Relaxed crystal structures

MgAl4O7 (C2/c), relaxed in r2SCAN:
{"group": "C2/c", "cell": {"a": 12.33, "b": 8.648, "c": 5.273, "beta": 105.93}, "sites": [["Mg", "4e", 0, 0.2132, 0.25], ["Al", "8f", 0.1203, 0.4377, 0.7107], ["Al", "8f", 0.1509, 0.0832, 0.8284], ["O", "4e", 0, 0.4599, 0.25], ["O", "8f", 0.1079, 0.0786, 0.12], ["O", "8f", 0.1067, 0.2442, 0.6259], ["O", "8f", 0.1988, 0.4428, 0.0523]]}

NaP4N7 (C2/c), relaxed in r2SCAN:
{"group": "C2/c", "cell": {"a": 12.333, "b": 8.525, "c": 5.146, "beta": 102.67}, "sites": [["Na", "4e", 0, 0.2069, 0.25], ["P", "8f", 0.1225, 0.4188, 0.7864], ["P", "8f", 0.1724, 0.0771, 0.8015], ["N", "4e", 0, 0.521, 0.25], ["N", "8f", 0.1303, 0.0488, 0.07], ["N", "8f", 0.1425, 0.2491, 0.6881], ["N", "8f", 0.1845, 0.4515, 0.1081]]}
